Relaxed structures: amorphous Zr40Y25Sr23Hf12 oxynitride with 48% N

A learned potential made each cell by melting and quenching, and DFT then relaxed it at 0 K.

A cell of the glass, with its volume free (Hf5N27O30Sr10Y11Zr17), relaxed in r2SCAN+rVV10:
100
Lattice="11.4543 0 0 0 11.4543 0 0 0 11.4543" pbc="T T T"
N 9.871 8.364 0.086
Y 6.227 8.489 0.187
O 1.496 0.205 0.288
O 11.044 5.702 0.312
Sr 6.03 0.048 0.545
Hf 5.077 2.941 0.552
Zr 9.368 10.141 0.765
N 5.051 4.937 1.032
Zr 11.167 1.226 1.149
O 6.841 2.254 1.115
Zr 3.08 6.263 1.196
Sr 8.752 6.566 1.226
Sr 2.903 9.902 1.253
N 1.958 4.529 1.403
O 1.652 7.845 1.382
O 9.676 2.517 1.64
N 3.715 1.852 1.663
O 6.541 7.375 2.074
N 7.937 10.193 2.301
O 5.052 10.341 2.298
N 10.787 10.851 2.283
Sr 11.081 4.576 2.394
Zr 2.599 3.047 2.837
O 0.661 2.244 2.977
Zr 5.483 5.851 3.017
Y 7.88 2.447 3.124
N 3.561 6.78 3.139
Sr 0.564 8.127 3.549
O 6.715 4.335 3.619
Y 6.432 9.011 3.633
Zr 4.494 0.252 3.759
O 2.622 9.991 3.762
Zr 9.25 10.649 3.782
O 3.921 4.232 3.861
O 9.227 4.023 3.957
O 5.97 1.584 4.097
Sr 0.942 0.062 4.222
N 9.424 6.893 4.344
O 9.342 1.153 4.403
O 3.032 1.565 4.612
N 0.979 4.83 4.835
N 6.193 6.786 4.809
Hf 2.811 5.838 4.861
Y 10.87 3.039 4.959
Zr 7.996 5.409 4.98
N 5.075 10.354 5.111
N 7.973 9.672 5.201
N 10.829 9.663 5.323
Y 5.185 3.283 5.423
Zr 3.377 9.195 5.614
N 1.824 7.538 5.875
Zr 9.151 8.112 5.9
O 7.108 3.909 6.315
N 4.08 5.281 6.387
O 0.218 1.683 6.457
Sr 9.666 0.248 6.639
O 10.198 4.29 6.688
Zr 0.287 5.687 6.67
N 2.242 10.456 6.677
Y 2.329 1.298 6.821
Zr 5.645 6.707 6.824
Zr 0.538 9.156 6.898
Y 6.463 10.108 6.85
N 7.887 6.569 7.028
O 10.774 7.465 7.377
N 4.788 8.539 7.368
N 4.152 2.593 7.489
O 8.422 9.766 7.981
Y 8.244 4.53 8.091
N 1.298 4.585 8.092
Zr 3.346 4.45 8.183
O 10.977 10.391 8.256
N 6.578 0.362 8.447
O 9.273 1.636 8.627
Y 11.182 2.854 8.552
Hf 5.651 2.161 8.859
O 4.646 6.019 8.864
Sr 3.967 10.917 8.873
N 1.752 0.959 9.048
Sr 8.951 7.747 9.218
Zr 8.398 11.255 9.291
O 9.904 4.398 9.437
Y 3.517 7.886 9.492
N 6.546 3.763 9.785
O 1.628 9.251 9.881
Zr 0.506 11.006 9.883
O 3.07 3.81 10.302
N 4.599 1.508 10.434
O 2.064 6.403 10.425
Hf 5.727 5.557 10.555
N 7.244 6.791 10.669
O 4.55 9.65 10.685
Zr 2.455 1.818 10.793
O 7.649 10.166 10.832
N 10.127 0.202 10.94
Sr 8.791 2.856 10.931
Hf 1.099 4.6 10.91
N 0.446 2.671 10.987
Y 0.432 7.705 11.135
O 4.445 7.182 11.318

A cell of the glass, with its volume free (Hf5N27O29Sr9Y11Zr17), relaxed in r2SCAN+rVV10:
98
Lattice="11.4249 0 0 0 11.4249 0 0 0 11.4249" pbc="T T T"
N 6.079 4.962 0.015
N 7.833 8.297 0.023
N 1.815 1.845 0.05
O 4.976 2.508 0.367
Sr 3.826 0.103 0.524
Sr 0.909 8.767 0.931
Y 4.448 6.314 0.978
Zr 6.434 9.481 0.979
Zr 1.321 5.469 1.096
N 8.422 3.099 1.151
Sr 11.061 2.332 1.339
Hf 3.109 3.009 1.33
Zr 7.777 1.115 1.45
O 10.919 6.359 1.512
Zr 9.249 5.028 1.741
O 6.004 11.382 1.737
Zr 6.382 3.913 1.894
N 5.106 8.283 1.893
O 2.524 10.149 2.073
N 1.488 3.863 2.243
N 2.5 6.823 2.39
O 10.701 9.143 2.707
N 9.316 0.623 2.777
N 4.52 4.447 2.782
O 3.608 1.634 2.872
N 7.639 5.493 2.883
Zr 3.421 8.697 3.095
O 7.468 9.702 3.084
N 6.559 2.204 3.186
N 9.936 4.083 3.535
Zr 9.36 10.148 3.596
Sr 6.552 7.581 3.807
Sr 0.206 7.272 3.903
Y 5.977 11.377 3.916
Sr 2.084 0.003 4.089
Zr 3.361 5.743 4.207
Y 8.771 2.261 4.252
Zr 4.644 2.749 4.323
Sr 0.689 3.316 4.44
O 4.351 10.131 4.497
N 1.883 8.847 4.722
Zr 8.676 5.255 4.862
N 4.307 7.337 4.919
O 2.769 2.202 5.489
O 1.679 5.514 5.505
O 4.412 4.426 5.592
O 9.236 9.622 5.575
O 10.233 6.366 5.696
N 5.716 1.537 5.78
O 7.557 6.759 5.754
N 10.697 1.401 5.914
N 8.32 3.643 6.054
Zr 3.263 8.943 6.066
O 2.468 11.046 6.492
O 0.407 3.655 6.72
Y 2.745 3.888 7.01
Hf 1.038 1.043 7.148
Hf 0.115 5.638 7.073
Sr 5.656 6.12 7.15
Y 8.85 7.865 7.172
Y 9.611 11.112 7.197
Y 4.14 0.777 7.293
Zr 6.839 2.657 7.255
Hf 10.011 2.833 7.365
O 5.051 10.285 7.928
N 8.325 1.523 7.968
N 2.923 7.899 8.03
N 0.227 10.865 8.062
O 10.899 7.323 8.184
O 10.058 4.782 8.255
N 2.437 2.066 8.383
O 4.069 4.788 8.556
O 7.484 6.934 8.569
N 8.46 9.781 8.597
O 1.394 5.05 8.657
O 5.499 1.774 8.838
O 6.687 4.103 8.773
Y 0.973 8.879 8.787
N 11.133 2.122 9.054
Y 6.784 11.34 9.172
Zr 4.175 9.164 9.439
Zr 2.973 6.275 9.533
Hf 1.315 3.138 9.857
Y 0.797 0.147 10.14
Sr 8.682 3.268 10.124
Zr 5.092 3.703 10.094
Y 10.689 6.03 10.076
N 2.505 10.047 10.148
N 4.716 7.229 10.275
Zr 7.075 6.632 10.456
Zr 9.043 9.72 10.52
O 1.261 6.999 10.618
O 11.064 9.716 10.641
O 5.495 10.213 10.696
O 8.812 5.591 11.024
N 8.141 0.029 11.124
O 11.386 4.247 11.153
N 3.018 4.689 11.251

A cell of the glass, with its volume free (Hf5N28O30Sr11Y10Zr18), relaxed in r2SCAN+rVV10:
102
Lattice="11.6917 0 0 0 11.6917 0 0 0 11.6917" pbc="T T T"
O 8.686 6.64 0.571
Sr 9.351 4.246 0.675
N 6.795 8.775 0.724
Zr 6.381 6.642 0.836
N 9.709 10.07 0.78
N 4.201 6.814 0.918
O 0.963 11.46 0.909
N 0.473 6.07 1.17
Y 6.49 1.14 1.329
Sr 4.223 3.896 1.356
Hf 2.945 10.878 1.462
Zr 2.121 7.331 1.6
N 4.596 0.213 1.81
N 11.368 2.682 1.771
Zr 0.987 4.378 2.272
N 6.102 5.339 2.373
O 3.427 9.208 2.374
Hf 9.23 10.429 2.723
O 5.702 2.532 2.899
Sr 10.189 6.651 2.91
Y 5.618 10.091 2.939
N 7.523 11.469 2.882
Y 0.462 0.959 3.018
N 2.573 5.718 2.951
N 8.73 4.158 3.133
O 1.039 8.037 3.196
O 2.277 2.836 3.297
O 2.317 11.663 3.314
Y 4.58 6.59 3.636
O 9.253 8.656 3.606
Zr 6.726 4.04 3.756
O 10.857 10.994 3.799
O 6.087 8.167 3.85
Y 4.08 1.271 3.982
N 0.112 4.812 4.013
Zr 10.114 3.484 4.39
Zr 1.461 6.431 4.614
Sr 2.089 9.696 4.562
O 0.012 2.028 4.936
O 5.278 5.087 4.988
Zr 7.653 8.222 5.039
N 5.149 11.163 4.955
Y 7.287 0.436 5.096
Hf 1.678 3.222 5.226
O 8.58 6.502 5.237
O 3.146 7.566 5.206
O 8.821 2.135 5.335
O 11.368 7.454 5.344
Hf 10.542 9.402 5.423
N 8.649 10.25 5.564
N 6.128 2.634 5.804
N 3.19 2.2 6.032
N 2.125 4.994 6.246
O 10.043 4.366 6.276
Sr 10.321 0.818 6.509
Zr 4.688 3.812 6.495
N 0.262 10.448 6.582
Zr 10.03 6.449 6.815
Sr 4.414 9.01 6.765
Y 7.863 3.789 6.944
N 6.768 8.392 6.916
Sr 5.079 0.745 7.315
N 9.871 8.575 7.278
Zr 8.075 9.727 7.64
O 7.49 11.678 7.63
O 6.002 4.933 7.744
Hf 1.913 6.402 7.795
Zr 1.381 11.585 7.89
N 2.02 8.423 7.993
O 0.449 1.66 8.073
O 8.655 5.824 8.144
N 11.638 6.496 8.278
Zr 11.625 8.77 8.413
O 3.334 11.132 8.4
Sr 10.49 3.701 8.633
Y 6.8 6.859 8.644
O 4.541 2.718 8.666
N 8.133 2.92 8.93
Sr 2.23 3.257 8.952
N 4.666 8.39 9.513
N 0.81 10.484 9.508
N 2.498 5.622 9.572
Y 6.196 3.737 9.74
N 7.719 9.134 9.737
Zr 2.779 9.398 9.728
Sr 8.319 0.667 9.829
O 10.777 8.544 10.396
Sr 4.185 1.061 10.63
N 5.992 5.876 10.617
Y 0.436 6.197 10.641
Zr 4.01 6.681 10.58
N 11.444 3.974 10.745
O 10.641 0.725 10.78
Zr 5.944 9.657 10.827
O 6.379 11.64 11.003
O 2.055 8.015 11.167
O 2.281 2.375 11.329
O 3.703 10.461 11.259
Zr 11.348 10.626 11.295
Zr 8.821 8.511 11.432
Zr 0.276 2.226 11.541
O 5.773 2.7 11.606

A cell of the glass, with its volume free (Hf5N27O30Sr10Y11Zr17), relaxed in r2SCAN+rVV10:
100
Lattice="11.4629 0 0 0 11.4629 0 0 0 11.4629" pbc="T T T"
N 2.329 9.78 0.033
N 0.807 5.148 0.16
Sr 7.116 10.233 0.188
O 1.12 1.471 0.316
Y 5.114 5.461 0.268
Sr 8.51 6.791 0.439
N 4.077 0.547 0.472
O 10.737 7.647 0.999
Hf 10.45 0.823 1.099
Zr 3.411 8.334 1.135
Y 8.638 3.339 1.198
Y 2.32 3.213 1.295
Zr 2.158 11.326 1.428
O 5.245 9.261 1.619
O 8.785 11.382 1.732
O 9.652 5.117 2.045
Hf 0.131 6.212 2.006
N 4.557 6.728 1.957
O 0.204 11.138 2.188
O 1.976 7.22 2.323
O 10.165 2.256 2.458
N 7.879 7.749 2.538
N 4.308 3.944 2.569
Sr 9.913 9.318 2.618
O 7.289 2.601 2.711
O 2.471 1.444 2.863
O 2.812 9.928 2.891
O 1.581 4.604 2.95
Hf 5.981 7.85 3.054
Sr 4.941 11.165 3.119
Zr 3.47 5.78 3.295
Hf 6.057 3.875 3.611
Y 8.631 6.187 3.913
N 10.866 6.967 3.909
Sr 8.743 1.05 4.047
Sr 10.926 3.853 4.066
N 6.054 5.863 4.163
Y 1.727 8.376 4.181
Sr 0.969 0.227 4.502
N 5.944 9.271 4.518
O 0.029 9.591 4.481
Sr 3.164 2.818 4.673
O 3.588 7.272 4.857
O 10.826 1.786 5.319
O 5.573 2.92 5.268
N 8.444 4.19 5.427
N 9.056 10.073 5.373
Zr 10.513 8.315 5.682
Zr 7.395 8.876 5.917
O 2.953 4.812 5.996
N 8.744 7.188 6.11
Y 4.335 9.097 6.087
O 2.307 10.17 6.075
Y 5.102 5.854 6.334
O 0.992 7.549 6.284
O 11.255 4.816 6.423
O 2.173 1.852 6.636
N 5.002 11.203 6.574
Zr 7.226 3.033 6.665
Zr 9.356 5.321 6.959
Y 0.078 2.601 7.135
Zr 1.582 5.755 7.213
Zr 9.343 10.937 7.199
N 7.758 1.11 7.34
N 5.899 7.78 7.293
Zr 3.174 0.259 7.371
O 10.7 9.365 7.621
N 6.051 4.278 7.827
Y 1.415 9.091 7.875
N 7.757 9.829 7.861
O 3.532 6.114 8.215
Zr 6.239 11.373 8.191
Sr 3.655 3.432 8.28
N 8.862 3.619 8.295
O 3.543 9.191 8.286
N 10.507 1.037 8.373
N 1.191 4.23 8.719
Zr 7.879 7.887 8.879
N 4.417 1.005 9.014
N 9.127 6.154 9.048
O 1.129 7.071 8.99
N 1.849 11.166 8.961
Zr 4.719 7.725 9.158
Zr 8.801 1.83 9.315
Zr 7.291 4.865 9.376
Zr 0.406 0.738 9.915
O 5.416 9.741 9.903
Y 10.779 4.448 10.034
N 6.46 6.732 10.025
O 7.124 0.852 10.157
Zr 2.192 5.7 10.233
Hf 3.658 10.78 10.24
Sr 11.116 8.67 10.438
O 8.623 8.729 10.498
Y 5.336 2.022 10.869
O 3.622 3.994 10.873
N 3.619 7.059 10.894
O 10.734 10.976 10.91
N 9.975 2.412 10.982
N 6.917 3.973 11.192

A cell of the glass, with its volume free (Hf6N29O31Sr10Y11Zr18), relaxed in r2SCAN+rVV10:
105
Lattice="11.6494 0 0 0 11.6494 0 0 0 11.6494" pbc="T T T"
Zr 6.078 8.217 0.121
Sr 2.85 9.735 0.148
N 6.392 0.536 0.231
N 10.807 8.432 0.385
O 9.746 11.405 0.428
Zr 8.95 7.628 0.739
Sr 3.014 5.449 0.835
N 7.746 9.357 0.821
N 9.62 2.602 1.031
Zr 11.023 4.177 1.029
Zr 7.546 2.044 1.102
N 0.918 11.352 1.16
N 3.165 2.445 1.296
N 4.846 9.517 1.336
O 9.618 5.706 1.403
N 5.683 6.673 1.45
N 6.226 3.492 1.778
O 0.448 2.44 1.883
O 2.661 7.719 1.944
Zr 5.809 11.158 2.038
Zr 10.494 0.896 2.154
O 0.515 5.425 2.345
N 7.956 0.501 2.687
Zr 2.192 1.136 2.655
Zr 4.495 2.969 2.768
Zr 4.841 8.139 2.843
Zr 8.462 10.009 2.794
Y 0.697 9.714 2.88
N 4.405 0.708 3.149
Hf 10.501 6.522 3.128
N 8.81 7.745 3.079
O 3.36 4.792 3.232
Sr 7.5 5.23 3.151
N 10.404 10.6 3.218
N 6.352 9.546 3.568
Y 2.102 6.749 3.791
Y 0.032 3.522 3.905
O 1.815 11.182 4.032
O 9.942 4.965 4.087
O 0.12 7.853 4.094
N 10.856 1.492 4.215
N 1.95 2.321 4.405
N 3.554 8.548 4.489
Sr 6.846 1.693 4.754
O 5.972 6.638 4.775
Zr 7.47 8.146 4.927
Y 3.93 10.758 4.944
Hf 9.682 0.029 5.136
O 7.532 3.914 5.111
N 4.698 3.12 5.187
Zr 2.875 4.053 5.167
O 0.908 5.089 5.19
N 8.539 9.922 5.269
Hf 0.93 0.812 5.625
O 3.079 6.139 5.748
Y 10.524 8.691 5.836
Y 5.959 4.817 6.178
O 8.878 7.252 6.225
Zr 4.431 7.701 6.235
N 11.208 10.976 6.298
N 5.472 0.085 6.48
Sr 9.455 4.714 6.503
O 2.577 0.095 6.607
O 6.284 8.734 6.573
N 8.467 0.784 6.677
Y 4.011 1.78 6.912
Hf 7.197 10.742 6.851
Zr 1.35 6.1 7.072
O 0.392 1.966 7.225
O 2.586 3.763 7.22
O 0.295 7.806 7.274
N 3.403 8.794 7.602
O 7.418 4.748 7.799
O 11.499 5.025 7.81
N 4.785 6.229 7.887
Sr 1.279 10.003 8.089
Y 10.333 0.701 8.209
O 5.152 2.884 8.399
Sr 7.185 7.12 8.446
Y 7.429 2.69 8.458
O 9.729 3.094 8.451
Zr 0.652 3.401 8.75
O 7.141 10.304 8.815
Sr 4.645 10.648 8.842
Hf 3.842 4.584 8.879
N 2.151 5.864 9.007
Zr 3.424 7.574 9.176
O 10.889 10.494 9.477
O 8.719 1.066 9.721
O 2.431 3.05 9.776
O 11.543 1.695 9.905
Sr 11.642 6.88 9.947
O 1.787 8.551 10.056
O 4.802 8.642 10.244
O 3.063 0.153 10.345
Zr 9.61 2.807 10.473
N 4.715 4.868 10.718
N 7.561 3.315 10.781
N 11.34 4.251 10.753
Y 7.938 10.99 10.765
Sr 4.741 2.164 10.908
N 7.571 6.838 10.956
Y 1.644 1.547 11.21
Hf 11.207 10.313 11.415
Zr 6.487 5.053 11.586

A cell of the glass, with its volume free (Hf5N27O30Sr10Y11Zr17), relaxed in r2SCAN+rVV10:
100
Lattice="11.5144 0 0 0 11.5144 0 0 0 11.5144" pbc="T T T"
N 0.411 7.173 0.038
Zr 4.236 0.714 0.332
O 6.386 5.279 0.443
O 9.286 5.699 0.355
O 8.591 8.442 0.431
Zr 9.777 1.024 0.537
N 8.408 2.54 0.451
Zr 1.078 11.145 0.76
O 5.22 2.555 0.945
Sr 4.084 4.881 1.158
Zr 10.941 6.002 1.419
Sr 0.94 3.035 1.555
Zr 9.976 9.4 1.631
N 8.623 11.195 1.583
Sr 2.147 7.865 1.741
O 5.538 0.102 2.002
N 2.646 0.725 2.015
Y 7.636 5.746 2.079
Y 7.034 1.94 2.184
O 1.528 5.386 2.208
O 0.545 9.798 2.332
N 4.279 8.943 2.378
N 11.052 1.067 2.458
N 10.405 7.394 2.849
O 5.358 6 2.9
O 10.719 4.414 2.957
Y 7.14 10.324 2.991
O 7.297 8.068 3.115
O 7.434 3.849 3.196
Hf 4.035 10.729 3.163
Hf 1.281 0.617 3.663
Zr 5.328 7.835 3.679
O 9.365 9.857 3.821
Hf 9.735 0.414 3.948
Zr 0.679 5.534 4.119
N 7.647 0.831 4.166
O 1.716 7.316 4.161
O 2.349 10.507 4.247
Zr 9.015 7.779 4.487
Y 9.212 3.85 4.607
Y 0.485 9.124 4.581
O 8.217 5.928 4.698
N 5.379 10.376 4.749
Sr 5.932 4.941 4.921
O 11.413 11.278 5.016
N 1.767 1.827 5.175
O 10 1.927 5.338
N 2.044 4.933 5.46
N 4.786 7.331 5.608
Hf 6.275 0.487 5.668
O 10.761 5.112 5.682
Zr 2.815 6.962 5.975
N 10.451 8.082 6.038
O 7.72 8.385 6.055
Zr 3.018 3.181 6.166
O 7.647 3.726 6.524
N 1.871 8.736 6.51
Sr 2.73 11.057 6.545
N 4.948 1.885 6.624
Zr 0.147 1.574 6.707
Y 5.779 9.006 6.895
O 4.467 4.649 7.024
Sr 8.704 6.172 7.275
Y 9.103 9.643 7.291
N 7.201 11.188 7.263
Zr 0.355 4.663 7.365
O 10.246 0.101 7.48
N 1.756 3.093 7.622
Hf 6.053 3.45 7.641
Zr 0.338 7.876 7.586
Y 8.692 1.587 7.822
N 10.591 3.034 7.854
N 2.194 6.383 8.048
O 4.439 10.487 8.007
O 1.184 0.504 8.284
Zr 4.218 6 8.747
N 10.987 6.107 8.727
O 5.144 7.768 8.687
Zr 5.271 0.675 8.846
N 11.087 9.284 8.767
N 6.806 2.149 8.986
O 8.306 8.299 8.956
O 6.178 4.977 9.098
Zr 11.116 11.266 9.443
Sr 3.233 9.107 9.547
Y 1.803 2.271 9.684
O 9.292 0.609 9.893
N 3.968 1.754 10.052
Sr 10.068 3.92 10.225
Zr 1.404 5.969 10.188
Y 10.15 7.938 10.321
Sr 6.729 7.102 10.501
N 3.482 6.242 10.623
Sr 7.768 10.398 10.639
O 5.537 11.143 10.616
N 0.963 4.126 10.83
Y 6.54 3.363 10.874
N 0.326 1.177 11.078
O 2.723 10.617 11.297
N 10.791 10.2 11.411
